Relaxed structures from a DFT study of Sc substituting for Al at the asymmetric 35.4° grain boundary (1 -4 1)/(-11 -4 5) (Σ27) in L12 Al3Sc

They can include metastable forms and reference structures, such as a clean host or a free molecule. Learned potentials proposed many of the starting structures, and made any amorphous part.

A form of the boundary (Al287Sc101), relaxed in r2SCAN:
388
Lattice="13.5538 0 0.0083 -6.1608 15.6828 -0.0034 1.2235 -4.3239 32.1132" pbc="T T T"
Al -3.08 7.841 0
Sc -1.817 10.456 0.005
Al -0.584 13.072 0.006
Al -0.616 1.881 0.46
Al 0.613 4.498 0.457
Al 1.852 7.098 0.479
Al 3.092 9.724 0.491
Al 4.323 12.345 0.496
Al 5.547 14.954 0.49
Al 4.308 1.163 0.926
Sc 5.544 3.779 0.929
Al 6.775 6.395 0.933
Sc 8.016 9 0.974
Al -4.314 11.615 0.964
Sc -3.071 14.232 0.978
Al 10.462 3.047 1.424
Al -1.846 5.669 1.433
Al 9.234 0.443 1.454
Al -0.614 8.265 1.475
Al 0.628 10.889 1.479
Al 1.86 13.519 1.47
Sc 1.828 2.319 1.92
Al 3.078 4.931 1.935
Sc 4.311 7.552 1.931
Al 5.555 10.159 1.949
Al -5.555 15.394 1.937
Sc 6.767 12.786 1.973
Al 6.783 1.617 2.42
Al 7.991 4.208 2.422
Al 9.26 6.824 2.393
Al -3.047 9.446 2.421
Al -1.829 12.035 2.424
Al -0.6 14.712 2.417
Sc 11.688 0.866 2.874
Al -0.646 3.491 2.859
Sc 0.594 6.093 2.875
Al 1.858 8.691 2.903
Sc 3.105 11.331 2.908
Al 4.299 13.95 2.946
Al 4.339 2.705 3.298
Al 5.612 5.405 3.326
Al 3.055 0.17 3.357
Al 6.784 7.966 3.373
Al 8.021 10.608 3.383
Al -4.321 13.215 3.373
Sc 10.461 4.662 3.799
Al 9.221 2.041 3.866
Sc -0.573 9.826 3.901
Al 0.654 12.522 3.904
Sc 1.844 15.128 3.88
Al -1.804 7.252 4.004
Al 1.72 3.939 4.282
Al 0.533 1.307 4.367
Al 3.031 6.592 4.366
Al 4.345 9.109 4.371
Al 5.493 11.777 4.4
Al 6.73 14.41 4.4
Sc 9.275 8.409 4.735
Sc -1.846 13.705 4.721
Al 5.567 0.612 4.883
Sc 6.728 3.266 4.947
Al 8.056 5.827 4.862
Al -3.012 11.042 4.894
Al 11.7 2.504 5.23
Al 1.927 10.315 5.185
Al 4.21 4.409 5.327
Al 10.493 -0.114 5.364
Al -0.667 5.131 5.399
Al 3.007 13.01 5.422
Al 0.665 7.59 5.493
Sc 2.969 1.896 5.647
Al 6.786 9.536 5.722
Sc 7.94 12.235 5.742
Al -4.376 14.857 5.744
Sc 5.582 6.906 5.854
Al -0.517 11.602 6.146
Al 9.244 3.63 6.2
Al 8.077 1.034 6.252
Al 10.475 6.173 6.367
Al 0.203 3.076 6.847
Sc 2.076 5.205 6.823
Al 3.156 7.955 6.803
Sc 4.258 10.608 6.842
Al 5.463 13.33 6.767
Al 4.047 -0.28 6.93
Sc -1.642 8.772 6.945
Sc 12.984 0.26 6.989
Al 9.26 10.134 7.029
Al 8.268 7.571 7.201
Sc 0.332 14.349 7.276
Sc -2.966 12.745 7.445
Al 10.571 1.775 7.514
Al 7.251 5.13 7.511
Al 1.227 9.756 7.545
Al 4.873 3.763 7.735
Al 2.158 12.307 7.904
Sc 9.512 -0.805 8.036
Al 6.85 10.8 8.082
Al 2.326 2.428 8.235
Sc -1.119 5.655 8.428
Al 1.16 7.259 8.453
Sc 7.549 2.554 8.652
Al 10.011 4.165 8.686
Al -0.37 11.834 8.721
Al 6.094 7.54 8.846
Al 7.611 13.476 8.761
Al 4.944 1.18 8.91
Sc 2.303 -0.308 9.1
Al 3.768 6.103 9.068
Al -2.591 10.432 9.104
Al 8.573 9.066 9.325
Al -1.157 2.887 9.438
Al 1.246 4.572 9.503
Sc 4.921 12.389 9.506
Al 2.644 10.577 9.748
Al 7.296 -0.048 9.868
Al 9.884 1.467 9.927
Al -2.471 7.832 9.911
Al -1.325 14.12 9.899
Sc 8.617 6.308 10.045
Sc -0.032 9.285 9.982
Al 6.175 4.82 10.111
Al -3.691 12.645 10.267
Sc 3.701 3.376 10.431
Al 5.051 9.635 10.403
Sc 12.365 0.158 10.554
Al 1.206 1.822 10.614
Al 7.434 11.233 10.581
Al 2.5 8.107 10.744
Sc 1.251 12.96 10.893
Al 9.871 -1.211 10.951
Al 11.101 5.158 11.011
Al -0.022 6.661 10.96
Al 8.638 3.644 11.158
Al 6.179 2.157 11.293
Al -1.239 11.496 11.327
Al 3.727 0.643 11.466
Sc 4.97 6.984 11.625
Al 7.395 8.474 11.644
Sc -3.702 9.991 11.616
Al 1.234 -0.865 11.7
Al 2.477 5.522 11.872
Al 6.146 13.328 11.912
Sc 0.003 4.012 12.024
Al 3.697 11.818 12.047
Al 11.124 2.465 12.118
Al 1.246 10.335 12.257
Al 6.156 -0.538 12.423
Sc 8.593 0.983 12.354
Al -1.246 8.801 12.441
Al 9.861 7.296 12.535
Al 7.396 5.811 12.63
Sc -2.455 13.68 12.683
Al 4.936 4.345 12.802
Al -4.921 12.191 12.906
Al 2.467 2.826 12.975
Sc 6.155 10.661 13.044
Al -0.024 1.311 13.104
Al 3.708 9.162 13.134
Al 11.096 -0.18 13.269
Al 8.62 -1.698 13.439
Sc 1.234 7.667 13.361
Al -1.23 6.157 13.509
Sc 9.865 4.645 13.603
Al 0.025 12.523 13.636
Al 7.394 3.164 13.761
Sc 4.938 1.662 13.912
Al -2.448 11.028 13.89
Al 8.607 9.493 14.046
Al 2.466 0.175 14.089
Al 6.145 7.995 14.132
Sc 13.561 -1.337 14.278
Al 3.706 6.513 14.283
Al 4.927 12.847 14.445
Al 1.252 5.009 14.451
Al -1.221 3.509 14.581
Sc 2.477 11.339 14.638
Al 9.862 1.992 14.72
Al 0.016 9.85 14.818
Al 7.387 0.487 14.894
Sc -2.461 8.347 14.977
Al 4.936 -0.997 15.075
Al 8.624 6.83 15.086
Sc 6.163 5.336 15.228
Al -3.684 13.192 15.277
Al 3.704 3.85 15.396
Sc 1.244 2.35 15.542
Al 7.39 11.681 15.45
Al 4.925 10.171 15.599
Al 12.325 0.834 15.686
Al 2.482 8.68 15.761
Sc 9.851 -0.67 15.859
Al 0.008 7.18 15.928
Al 7.398 -2.162 16.056
Al -2.459 5.68 16.056
Al 8.628 4.18 16.185
Sc -1.215 12.03 16.254
Al 6.154 2.68 16.352
Al -3.689 10.525 16.427
Al 3.711 1.189 16.514
Sc 7.392 9.009 16.571
Al 1.246 -0.322 16.662
Al 4.932 7.51 16.717
Al 12.32 -1.832 16.835
Sc 2.473 6.023 16.885
Al 0.012 4.529 17.026
Al 3.7 12.356 17.037
Sc 11.098 3.012 17.136
Al 1.249 10.873 17.218
Al 8.62 1.509 17.294
Al -1.226 9.368 17.392
Sc 6.159 0.02 17.475
Al 9.857 7.851 17.531
Al 3.709 -1.488 17.668
Al 7.384 6.351 17.662
Al 4.931 4.846 17.83
Sc -4.924 12.696 17.835
Al 2.491 3.365 17.981
Al 6.17 11.185 18.024
Al 0.029 1.866 18.066
Al 11.084 0.332 18.223
Sc 3.698 9.697 18.201
Al 1.242 8.196 18.352
Al 8.611 -1.164 18.477
Sc -1.229 6.714 18.509
Al 9.866 5.203 18.603
Al 0.016 13.057 18.674
Sc 7.402 3.693 18.751
Al -2.46 11.539 18.844
Al 4.928 2.198 18.978
Al 8.66 10.048 19.008
Sc 2.481 0.698 19.069
Al 6.169 8.533 19.138
Al 13.557 -0.831 19.207
Al 3.7 7.014 19.311
Sc 11.091 -2.32 19.43
Al 1.24 5.548 19.482
Al -1.225 4.063 19.577
Al 9.882 2.558 19.671
Al 2.48 11.897 19.69
Sc 0.043 10.377 19.758
Al 7.39 1.024 19.855
Al -2.488 8.895 19.995
Al 4.939 -0.459 20.066
Sc 8.633 7.348 20.088
Al 2.49 -1.969 20.201
Al 6.159 5.838 20.241
Al 7.402 12.225 20.413
Sc 12.339 1.368 20.497
Al 1.241 2.886 20.469
Sc 3.666 4.375 20.488
Al 4.909 10.716 20.647
Al 9.875 -0.136 20.786
Al 2.457 9.203 20.819
Al -0.002 7.715 20.955
Al -2.465 6.202 21.102
Sc 7.385 -1.601 21.219
Al 8.658 4.698 21.153
Al -1.234 12.571 21.161
Al 6.137 3.252 21.368
Al 1.202 0.127 21.531
Al 7.43 9.538 21.499
Sc -3.729 11.202 21.559
Al 3.585 1.724 21.709
Sc 4.935 7.983 21.682
Al 12.327 -1.286 21.846
Al 2.461 6.539 22.002
Sc 8.668 2.075 22.131
Sc 0.019 5.051 22.067
Al 9.961 -2.76 22.214
Al 11.107 3.527 22.202
Al -1.248 9.893 22.185
Al 1.34 11.407 22.244
Al 5.992 0.782 22.364
Sc 3.715 -1.029 22.607
Al 7.39 6.788 22.609
Al 9.793 8.473 22.675
Al 0.063 2.294 22.787
Al 11.227 0.927 23.008
Al 4.868 5.256 23.044
Sc 6.333 11.668 23.012
Al 3.692 10.179 23.203
Al 2.542 3.819 23.266
Al 1.025 -2.117 23.351
Al 9.006 -0.475 23.392
Al -1.375 7.195 23.427
Sc 1.087 8.806 23.46
Al 7.477 4.1 23.66
Sc 9.755 5.705 23.684
Al 6.311 8.932 23.878
Al 1.786 0.559 24.03
Sc -0.876 12.165 24.077
Al 6.478 -0.948 24.209
Al 3.763 7.596 24.377
Al 7.409 1.604 24.567
Al 1.385 6.229 24.602
Al -1.935 9.585 24.599
Sc 11.602 -1.385 24.667
Sc 8.305 -2.989 24.836
Al 0.368 3.788 24.912
Al -0.623 1.226 25.084
Sc -4.348 11.1 25.123
Sc 10.278 2.587 25.167
Al 4.589 11.64 25.183
Al 3.173 -1.971 25.345
Sc 4.378 0.751 25.271
Al 5.481 3.405 25.31
Sc 6.56 6.154 25.29
Al 8.433 8.284 25.266
Al -1.839 5.186 25.746
Al -0.608 7.73 25.912
Al 0.559 10.326 25.861
Al 9.153 -0.242 25.966
Sc 3.055 4.453 26.258
Al 13.012 -3.497 26.369
Sc 0.696 -0.876 26.37
Al 1.85 1.823 26.391
Sc 5.667 9.464 26.466
Al 7.971 3.77 26.619
Al 5.63 -1.65 26.69
Al 9.303 6.229 26.714
Al -1.857 11.474 26.748
Al 4.426 6.95 26.785
Al 6.709 1.044 26.927
Al -3.064 8.856 26.883
Al 11.648 0.318 27.218
Sc 1.908 8.094 27.165
Al 3.069 10.748 27.23
Al 0.58 5.533 27.25
Sc 10.482 -2.346 27.391
Sc -0.639 2.95 27.377
Al 1.906 -3.051 27.712
Al 3.144 -0.418 27.713
Al 4.292 2.251 27.742
Al 5.605 4.768 27.747
Al 8.103 10.053 27.746
Al 6.916 7.421 27.831
Al 10.44 4.107 28.109
Sc 6.792 -3.768 28.232
Al 7.982 -1.162 28.208
Sc 9.209 1.533 28.212
Al -0.585 9.319 28.246
Sc -1.825 6.698 28.314
Al 12.957 -1.855 28.739
Al 0.615 0.751 28.729
Al 1.852 3.394 28.74
Al 3.024 5.955 28.786
Al 4.297 8.655 28.814
Al 5.581 11.19 28.756
Al 4.337 -2.591 29.166
Sc 5.531 0.029 29.204
Al 6.778 2.668 29.21
Sc 8.042 5.266 29.237
Sc -3.052 10.494 29.239
Al 9.282 7.869 29.253
Al 9.236 -3.353 29.696
Al 10.465 -0.676 29.689
Al 11.684 1.914 29.692
Al -0.624 4.535 29.719
Al 0.646 7.152 29.691
Al 1.853 9.742 29.693
Sc 1.87 -1.426 30.139
Al 14.191 -4.035 30.176
Al 3.081 1.2 30.164
Sc 4.325 3.808 30.181
Al 5.558 6.428 30.178
Sc 6.808 9.04 30.193
Al 6.776 -2.16 30.642
Al 8.008 0.47 30.634
Al 9.25 3.095 30.638
Al 10.483 5.691 30.679
Al -1.826 8.313 30.688
Al -0.598 10.917 30.658
Sc 11.707 -2.872 31.135
Al 12.95 -0.256 31.148
Sc 0.62 2.36 31.139
Al 1.861 4.964 31.18
Sc 3.092 7.581 31.183
Al 4.329 10.196 31.187
Al 3.089 -3.595 31.622
Al 4.313 -0.986 31.616
Al 5.544 1.635 31.622
Al 6.784 4.261 31.633
Al 8.023 6.861 31.655
Al 9.252 9.478 31.652
Sc 8 -4.324 32.113
Al 9.22 -1.713 32.107
Sc 10.453 0.903 32.108

A form of the boundary (Al287Sc101), relaxed in r2SCAN:
388
Lattice="13.5538 0 -0.0112 -6.1608 15.6828 0.0054 0.7929 -3.9328 32.156" pbc="T T T"
Sc 6.777 0 0
Al 7.997 2.611 0
Sc 9.225 5.224 0.008
Al -3.08 7.841 0
Al -0.63 13.073 0.001
Al -0.619 1.883 0.472
Al 0.61 4.488 0.48
Al 1.848 7.09 0.491
Al 3.099 9.73 0.467
Al 4.337 12.346 0.467
Al 5.559 14.967 0.483
Sc 5.536 3.773 0.947
Al 6.767 6.399 0.937
Al 4.309 1.152 0.961
Sc 8.012 9.007 0.961
Al -4.31 11.626 0.962
Sc -3.071 14.237 0.977
Al 9.241 0.446 1.448
Al 10.46 3.041 1.431
Al -1.85 5.666 1.441
Al 0.63 10.887 1.446
Al 1.861 13.519 1.447
Al -0.615 8.257 1.46
Sc 1.833 2.308 1.929
Sc 4.301 7.55 1.935
Al 5.554 10.171 1.918
Al 3.069 4.914 1.98
Sc 6.782 12.807 1.967
Al -5.532 15.402 1.975
Al 6.777 1.609 2.423
Al 7.976 4.206 2.425
Al 9.244 6.83 2.388
Al -3.062 9.457 2.393
Al -1.832 12.057 2.418
Al -0.606 14.693 2.433
Sc 11.703 0.879 2.895
Al -0.632 3.481 2.887
Sc 0.583 6.081 2.914
Al 1.851 8.694 2.876
Sc 3.116 11.34 2.854
Al 4.332 13.964 2.915
Al 4.319 2.678 3.346
Al 5.574 5.393 3.319
Al 3.09 0.148 3.42
Al 6.77 7.997 3.356
Al 8.012 10.635 3.362
Al -4.299 13.25 3.394
Sc 10.445 4.655 3.786
Sc -0.594 9.82 3.838
Al 0.652 12.499 3.848
Al 9.21 2.05 3.877
Sc 1.882 15.117 3.855
Al -1.84 7.258 3.985
Al 4.319 9.14 4.324
Al 0.632 1.311 4.417
Al 1.733 3.851 4.356
Al 2.99 6.607 4.384
Al 5.522 11.791 4.377
Al 6.766 14.462 4.425
Sc 9.248 8.458 4.713
Al 5.609 0.561 4.839
Al 8.024 5.844 4.834
Al -3.047 11.036 4.81
Sc -1.826 13.66 4.846
Sc 6.679 3.259 4.947
Al 11.7 2.515 5.24
Al 1.914 10.308 5.151
Al 4.142 4.412 5.344
Al 3.143 12.991 5.286
Al 10.496 -0.051 5.398
Al -0.722 5.165 5.404
Al 0.612 7.636 5.484
Sc 5.521 6.933 5.742
Sc 7.961 12.306 5.721
Al 6.739 9.547 5.793
Sc 3.248 1.737 5.897
Al -4.293 14.897 5.879
Al -0.557 11.417 6.066
Al 9.173 3.668 6.203
Al 7.979 1.068 6.265
Al 10.393 6.191 6.281
Al 0.704 14.093 6.309
Sc 1.959 5.241 6.846
Sc 4.231 10.657 6.776
Al 5.459 13.415 6.805
Al 3.121 7.993 6.878
Sc 13.028 0.392 7.003
Sc -1.751 8.724 6.962
Al 9.182 10.208 6.981
Al -0.243 3.323 7.165
Al 8.258 7.623 7.186
Al 4.553 -0.617 7.294
Al -3.246 12.699 7.34
Al 7.102 5.277 7.532
Al 1.114 9.858 7.545
Al 10.541 1.838 7.579
Al 2.12 12.299 7.684
Al 4.693 3.987 7.795
Sc 9.287 -0.769 7.973
Al 6.754 11.015 8.038
Al 1.957 2.49 8.213
Al 0.936 7.366 8.409
Sc -1.391 5.823 8.503
Sc -0.585 12.533 8.502
Sc 7.286 2.694 8.645
Al 9.743 4.287 8.704
Sc 5.81 8.077 8.654
Al 4.657 1.404 8.937
Al 7.369 13.688 8.937
Sc 2.234 -0.256 9.006
Al -2.702 10.592 9.025
Al 3.506 6.24 9.17
Al 8.46 9.258 9.3
Al 0.996 4.699 9.497
Sc 4.699 12.501 9.514
Al 12.099 3.109 9.587
Al 7.054 0.08 9.81
Al 2.299 10.858 9.797
Al 9.58 1.598 9.931
Sc -0.24 9.473 9.948
Al -2.672 8.004 9.97
Al 5.926 5.044 10.113
Sc 8.4 6.494 10.078
Al 4.695 -1.196 10.22
Al -3.86 12.779 10.225
Sc 3.432 3.541 10.431
Sc 12.082 0.353 10.564
Al 0.965 1.935 10.603
Al 7.221 11.371 10.591
Al 2.283 8.31 10.711
Al 4.691 9.856 10.662
Al 9.616 -1.035 10.937
Al -0.242 6.838 10.976
Al 10.857 5.337 11.055
Sc 1.024 13.187 11.098
Al 8.37 3.811 11.172
Al 5.929 2.327 11.309
Al -1.44 11.713 11.293
Al 3.45 0.852 11.512
Al 7.131 8.679 11.574
Sc -3.9 10.201 11.61
Al 0.999 -0.695 11.652
Sc 4.709 7.17 11.695
Al 2.233 5.7 11.87
Al 5.926 13.521 11.894
Sc -0.234 4.189 12.046
Al 3.47 12.024 12.083
Al 10.867 2.642 12.156
Al 0.996 10.522 12.283
Sc 8.358 1.178 12.407
Al -1.464 9.004 12.435
Al 5.92 -0.306 12.518
Al 9.613 7.503 12.552
Al 7.153 6.013 12.657
Sc -2.717 13.873 12.73
Al 4.697 4.527 12.81
Al -5.148 12.373 12.918
Al 2.222 3.017 12.99
Al -0.26 1.492 13.113
Sc 5.932 10.878 13.083
Al 3.467 9.355 13.189
Al 10.863 0.007 13.285
Sc 1.001 7.851 13.369
Al 8.385 -1.485 13.498
Al -1.471 6.346 13.522
Sc 9.615 4.837 13.622
Al -0.233 12.716 13.68
Al 7.149 3.363 13.79
Sc 4.694 1.872 13.944
Al -2.678 11.22 13.899
Al 8.379 9.694 14.05
Al 2.22 0.371 14.105
Al 5.925 8.194 14.146
Sc 13.331 -1.146 14.277
Al 3.468 6.705 14.304
Al 1.003 5.198 14.474
Al 4.699 13.045 14.475
Al -1.465 3.697 14.604
Sc 2.236 11.538 14.651
Al 9.628 2.192 14.759
Al -0.225 10.035 14.832
Al 7.151 0.702 14.941
Sc -2.702 8.541 14.984
Al 4.69 -0.791 15.105
Al 8.389 7.024 15.113
Sc 5.924 5.535 15.258
Al -3.929 13.389 15.304
Al 3.463 4.043 15.424
Al 7.159 11.884 15.474
Sc 1.001 2.539 15.566
Al 4.691 10.366 15.621
Al 12.087 1.026 15.708
Al 2.237 8.868 15.78
Sc 9.616 -0.472 15.886
Al -0.234 7.371 15.942
Al 7.16 -1.966 16.078
Al 10.857 5.875 16.067
Al 8.394 4.379 16.215
Sc -1.456 12.223 16.271
Al 5.922 2.882 16.377
Al -3.927 10.724 16.449
Al 3.469 1.385 16.535
Sc 7.158 9.211 16.591
Al 1.001 -0.134 16.683
Al 4.697 7.708 16.733
Al 12.088 -1.639 16.853
Sc 2.236 6.216 16.899
Al -0.229 4.727 17.044
Al 3.47 12.542 17.052
Sc 10.862 3.209 17.172
Al 1.008 11.048 17.216
Al 8.384 1.716 17.324
Al -1.468 9.559 17.398
Sc 5.923 0.212 17.506
Al 9.625 8.054 17.553
Al 3.461 -1.294 17.682
Al 7.156 6.552 17.683
Al 4.692 5.045 17.852
Sc -5.172 12.896 17.88
Al 2.235 3.557 18.011
Al -0.219 2.057 18.107
Al 5.939 11.38 18.052
Sc 3.466 9.879 18.212
Al 10.838 0.531 18.258
Al 1.01 8.387 18.367
Al 8.392 -0.965 18.476
Sc -1.456 6.914 18.534
Al 9.63 5.404 18.634
Al -0.225 13.236 18.658
Sc 7.159 3.9 18.788
Al -2.704 11.744 18.871
Al 4.693 2.396 18.968
Al 8.42 10.259 19.043
Sc 2.228 0.872 19.074
Al 13.308 -0.623 19.239
Al 5.938 8.733 19.167
Al 3.462 7.224 19.347
Sc 10.877 -2.122 19.426
Al 1.006 5.738 19.5
Al -1.454 4.248 19.605
Al 2.239 12.057 19.639
Al 9.624 2.747 19.721
Sc -0.198 10.573 19.75
Al 7.164 1.229 19.873
Al -2.708 9.109 20
Al 4.689 -0.273 20.074
Sc 8.394 7.562 20.111
Al 2.234 -1.77 20.263
Al 5.926 6.051 20.286
Sc 12.059 1.55 20.546
Sc 3.45 4.581 20.462
Al 7.16 12.445 20.505
Al 1.029 3.071 20.583
Al 4.709 10.898 20.645
Al 2.231 9.424 20.848
Al 9.599 0.038 20.863
Al -0.21 7.94 20.984
Sc 7.135 -1.436 21.059
Al -2.697 6.414 21.101
Al 8.402 4.913 21.181
Al -1.457 12.786 21.219
Al 5.877 3.441 21.445
Al 3.469 1.895 21.494
Al 0.939 0.379 21.566
Al 7.194 9.816 21.554
Sc -3.922 11.397 21.593
Sc 4.728 8.209 21.726
Al 12.02 -1.028 21.932
Al 3.465 12.946 21.936
Al 2.234 6.706 22.044
Sc -0.241 5.257 22.079
Sc 8.399 2.278 22.209
Al 10.832 3.747 22.187
Al -1.421 10.153 22.226
Al 1.106 11.671 22.346
Al 5.86 0.893 22.36
Sc 3.461 -0.75 22.643
Al 9.615 8.642 22.559
Al 7.164 7.051 22.66
Al -0.301 2.492 22.857
Al 4.653 5.511 22.986
Al 10.861 1.158 23.131
Al 0.79 -1.937 23.22
Al 3.503 10.347 23.22
Sc 5.925 12.007 23.151
Sc 2.349 3.674 23.503
Al -1.583 7.463 23.453
Sc 0.873 9.057 23.512
Sc 8.744 -0.782 23.654
Al 7.223 4.385 23.748
Sc 9.551 5.927 23.654
Al 6.202 9.26 23.944
Al 1.406 0.736 24.119
Sc -1.128 12.52 24.184
Al 3.467 7.764 24.361
Al 6.04 -0.548 24.473
Al 7.046 1.893 24.612
Al 1.058 6.473 24.625
Al -2.382 9.913 24.578
Al 11.405 -0.948 24.817
Al 3.607 12.368 24.863
Al -0.098 4.128 24.97
Al 8.403 8.428 24.992
Al -1.023 1.542 25.176
Sc 9.911 3.027 25.195
Sc -4.868 11.359 25.153
Al 5.038 3.758 25.279
Sc 6.2 6.51 25.311
Al 2.701 -1.664 25.351
Sc 3.929 1.093 25.381
Al 7.455 -2.342 25.848
Al -2.233 5.56 25.875
Al 0.18 10.682 25.892
Al -1.014 8.083 25.953
Al 8.716 0.333 26.091
Al 12.452 -3.146 26.278
Sc 4.911 10.013 26.259
Sc 0.198 -0.555 26.435
Al 1.42 2.204 26.364
Sc 2.639 4.817 26.415
Al 7.548 4.114 26.672
Al 8.881 6.586 26.753
Al 4.018 7.339 26.813
Al -2.336 11.802 26.758
Al 5.016 -1.24 26.871
Al -3.541 9.236 26.916
Al 6.245 1.443 27.006
Sc 1.481 8.491 27.21
Sc 9.985 -1.91 27.31
Al 11.207 0.714 27.347
Al 0.136 5.907 27.323
Al 2.551 11.19 27.318
Sc -1.088 3.292 27.443
Al 1.393 -2.711 27.732
Al 7.527 10.44 27.74
Al 2.637 -0.04 27.78
Al 3.841 2.61 27.833
Al 5.169 5.144 27.772
Al 6.427 7.899 27.801
Al 9.999 4.492 28.171
Sc 6.278 -3.367 28.302
Al 7.508 -0.748 28.309
Sc 8.753 1.931 28.318
Al -1.05 9.701 28.28
Sc -2.285 7.095 28.371
Al 5.069 11.603 28.737
Al 12.458 -1.499 28.763
Al 0.148 1.116 28.795
Al 1.39 3.753 28.8
Al 2.585 6.357 28.838
Al 3.841 9.073 28.81
Al 3.827 -2.214 29.242
Sc 7.577 5.67 29.242
Sc 5.044 0.411 29.303
Al 6.309 3.057 29.281
Al 8.792 8.269 29.27
Sc -3.544 10.872 29.262
Al 8.766 -2.942 29.723
Al 9.991 -0.306 29.738
Al 0.183 7.545 29.732
Al 1.383 10.142 29.734
Al 11.222 2.294 29.764
Al -1.084 4.92 29.768
Al 13.691 -3.651 30.182
Sc 1.378 -1.056 30.189
Al 2.606 1.579 30.239
Sc 3.859 4.201 30.221
Al 5.09 6.837 30.177
Sc 6.327 9.443 30.228
Al 6.299 -1.768 30.71
Al 7.529 0.863 30.711
Al 8.775 3.494 30.697
Al 10.009 6.084 30.716
Al -2.3 8.71 30.726
Al -1.082 11.305 30.709
Sc 11.23 -2.486 31.18
Al 12.47 0.125 31.195
Sc 0.147 2.743 31.195
Al 1.393 5.352 31.22
Sc 2.623 7.978 31.209
Al 3.85 10.599 31.195
Al 2.601 -3.216 31.674
Al 3.822 -0.596 31.69
Al 5.061 2.021 31.689
Al 6.311 4.661 31.666
Al 7.55 7.262 31.676
Al 8.778 9.868 31.685
Sc -1.065 6.527 32.149
